Relaxed crystal structures

SrHf4N5 (I4/m), relaxed in r2SCAN:
{"group": "I4/m", "cell": {"a": 7.32, "c": 4.669}, "sites": [["Sr", "2a", 0, 0, 0], ["Hf", "8h", 0.1995, 0.3976, 0], ["N", "2b", 0, 0, 0.5], ["N", "8h", 0.1043, 0.6804, 0]]}

CaZr4N5 (I4/m), relaxed in r2SCAN:
{"group": "I4/m", "cell": {"a": 7.31, "c": 4.623}, "sites": [["Ca", "2a", 0, 0, 0], ["Zr", "8h", 0.2005, 0.3968, 0], ["N", "2b", 0, 0, 0.5], ["N", "8h", 0.1007, 0.6901, 0]]}

CaTi4N5 (I4/m), relaxed in r2SCAN:
{"group": "I4/m", "cell": {"a": 6.839, "c": 4.367}, "sites": [["Ca", "2a", 0, 0, 0], ["Ti", "8h", 0.1985, 0.3989, 0], ["N", "2b", 0, 0, 0.5], ["N", "8h", 0.1036, 0.6832, 0]]}

MgTi4N5 (I4/m), relaxed in r2SCANh:
{"group": "I4/m", "cell": {"a": 6.689, "c": 4.207}, "sites": [["Mg", "2a", 0, 0, 0], ["Ti", "8h", 0.2006, 0.3953, 0], ["N", "2b", 0, 0, 0.5], ["N", "8h", 0.0979, 0.6965, 0]]}
